Relaxed structures from a DFT study of the Al-terminated θ-CuAl2(110) / 4 atomic planes of hcp Ru(0001) / Al-terminated θ-CuAl2(110) junction

They can include metastable forms and reference structures, such as a clean host or a free molecule. Learned potentials proposed many of the starting structures, and made any amorphous part.

The stack (Al20Cu12Ru12), relaxed in r2SCAN under constraints:
44
Lattice="4.761 0 0 -2.3805 4.1813 0 0 0 43" pbc="T T F"
Al 2.38 2.85 6.5
Cu 1.19 0.759 7.293
Cu 3.571 0.759 7.293
Al 0 2.85 8.087
Al 0 0.009 9.436
Al 2.381 1.509 9.436
Al 0 2.85 10.784
Cu 1.189 0.761 11.565
Cu 3.57 0.758 11.565
Al 2.383 2.851 12.299
Al 2.367 0.035 13.691
Al -0.014 1.481 13.692
Al 2.359 2.849 14.933
Cu 1.171 0.76 15.866
Cu 3.551 0.759 15.866
Al -0.025 2.85 16.2
Ru 2.375 2.85 17.562
Ru 2.388 0.129 18.168
Ru 0.007 1.391 18.168
Ru -0.837 2.851 20.14
Ru 3.987 0.024 20.176
Ru 1.607 1.496 20.176
Ru 2.356 0.024 22.213
Ru -0.025 1.496 22.213
Ru 2.418 2.851 22.249
Ru 3.955 0.129 24.221
Ru 1.574 1.391 24.221
Ru -0.793 2.85 24.826
Al 1.607 2.85 26.188
Cu 0.411 0.759 26.522
Cu 2.792 0.759 26.522
Al -0.777 2.848 27.455
Al 3.976 0.034 28.697
Al 1.596 1.48 28.697
Al -0.801 2.849 30.09
Cu 0.393 0.76 30.824
Cu 2.773 0.756 30.824
Al 1.582 2.848 31.604
Al 1.582 0.008 32.953
Al -0.798 1.507 32.953
Al 1.582 2.848 34.301
Cu 0.392 0.757 35.095
Cu 2.772 0.757 35.095
Al -0.798 2.848 35.888

The stack (Al20Cu12Ru12), relaxed in r2SCAN under constraints:
44
Lattice="4.761 0 0 -2.3805 4.1813 0 0 0 43" pbc="T T F"
Al 2.38 2.85 6.5
Cu 1.19 0.759 7.293
Cu 3.571 0.759 7.293
Al 0 2.85 8.087
Al 0 0.009 9.436
Al 2.381 1.509 9.436
Al 0 2.85 10.784
Cu 1.19 0.758 11.565
Cu 3.57 0.76 11.565
Al 2.378 2.849 12.298
Al 2.384 0.039 13.691
Al 0.004 1.485 13.69
Al 2.387 2.853 14.933
Cu 1.195 0.76 15.866
Cu 3.576 0.762 15.869
Al 0.01 2.852 16.192
Ru 2.367 2.847 17.564
Ru 2.366 0.119 18.168
Ru -0.014 1.392 18.166
Ru 0.808 2.84 20.15
Ru 0.764 0.013 20.172
Ru 3.15 1.496 20.167
Ru 2.37 0.107 22.218
Ru -0.055 1.461 22.24
Ru 2.364 2.806 22.223
Ru 0.768 0.001 24.222
Ru 0.768 2.909 24.224
Ru 3.147 1.454 24.826
Al 0.743 1.449 26.199
Cu -0.442 3.541 26.524
Cu 1.938 3.539 26.521
Al 3.127 1.449 27.457
Al 0.749 0.082 28.699
Al 0.748 2.816 28.7
Al 3.135 1.452 30.092
Cu -0.437 3.543 30.825
Cu 1.943 3.541 30.825
Al 0.752 1.451 31.606
Al 3.132 0.11 32.954
Al 3.132 2.792 32.954
Al 0.752 1.451 34.303
Cu -0.439 3.541 35.096
Cu 1.942 3.541 35.096
Al 3.132 1.451 35.89

The stack (Al20Cu12Ru12), relaxed in r2SCAN under constraints:
44
Lattice="4.761 0 0 -2.3805 4.1813 0 0 0 43" pbc="T T F"
Al 2.38 2.85 6.5
Cu 1.19 0.759 7.293
Cu 3.571 0.759 7.293
Al 0 2.85 8.087
Al 0 0.009 9.436
Al 2.381 1.509 9.436
Al 0 2.85 10.784
Cu 1.193 0.757 11.566
Cu 3.573 0.761 11.566
Al 2.379 2.85 12.302
Al 2.4 0.038 13.694
Al 0.019 1.485 13.693
Al 2.41 2.852 14.936
Cu 1.218 0.761 15.869
Cu 3.599 0.762 15.87
Al 0.034 2.852 16.207
Ru 2.397 2.853 17.559
Ru 2.383 0.135 18.173
Ru 0.003 1.389 18.175
Ru 0.838 2.856 20.146
Ru 0.794 0.023 20.184
Ru 3.177 1.483 20.188
Ru 0.061 1.484 22.229
Ru 2.358 2.839 22.222
Ru 2.423 0.022 22.253
Ru 0.732 0.043 24.229
Ru 3.209 1.494 24.226
Ru 0.779 2.86 24.852
Al 1.978 0.747 26.224
Cu -0.403 0.75 26.535
Cu -1.594 2.84 26.511
Al 0.785 2.841 27.46
Al 0.791 0.039 28.702
Al 3.177 1.464 28.701
Al 0.805 2.844 30.092
Cu -0.387 0.753 30.824
Cu 1.994 0.753 30.823
Al -1.574 2.844 31.598
Al 3.187 0.003 32.946
Al 0.806 1.503 32.946
Al -1.574 2.844 34.295
Cu -0.384 0.753 35.088
Cu 1.997 0.753 35.088
Al 0.806 2.844 35.882

One of the parted halves (Al10Cu6Ru12), relaxed in r2SCAN with the first 7 atoms held:
28
Lattice="4.761 0 0 -2.3805 4.1813 0 0 0 43" pbc="T T F"
Al 2.38 2.85 6.5
Cu 1.19 0.759 7.293
Cu 3.571 0.759 7.293
Al 0 2.85 8.087
Al 0 0.009 9.436
Al 2.381 1.509 9.436
Al 0 2.85 10.784
Cu 1.191 0.76 11.565
Cu 3.571 0.759 11.565
Al 2.382 2.85 12.297
Al 2.377 0.038 13.692
Al -0.003 1.484 13.692
Al 2.376 2.853 14.933
Cu 1.187 0.762 15.867
Cu 3.567 0.762 15.867
Al -0.008 2.853 16.201
Ru 2.394 2.853 17.54
Ru 2.399 0.133 18.17
Ru 0.019 1.392 18.171
Ru 3.989 0.032 20.181
Ru 1.608 1.493 20.181
Ru -0.806 2.853 20.154
Ru 2.393 0.062 22.261
Ru 0.012 1.462 22.261
Ru 2.4 2.853 22.26
Ru 3.993 0.074 24.276
Ru 1.613 1.451 24.275
Ru -0.765 2.853 24.276

One of the parted halves (Al10Cu6), relaxed in r2SCAN with the first 7 atoms held:
16
Lattice="4.761 0 0 -2.3805 4.1813 0 0 0 43" pbc="T T F"
Al 1.582 2.848 31.604
Al 1.582 0.008 32.953
Al -0.798 1.507 32.953
Al 1.582 2.848 34.301
Cu 0.392 0.757 35.095
Cu 2.772 0.757 35.095
Al -0.798 2.848 35.888
Al 1.586 2.85 26.064
Cu 0.397 0.76 26.581
Cu 2.777 0.76 26.581
Al -0.794 2.85 27.307
Al 3.965 0.031 28.713
Al 1.584 1.487 28.713
Al -0.798 2.847 30.04
Cu 0.393 0.757 30.832
Cu 2.773 0.757 30.832
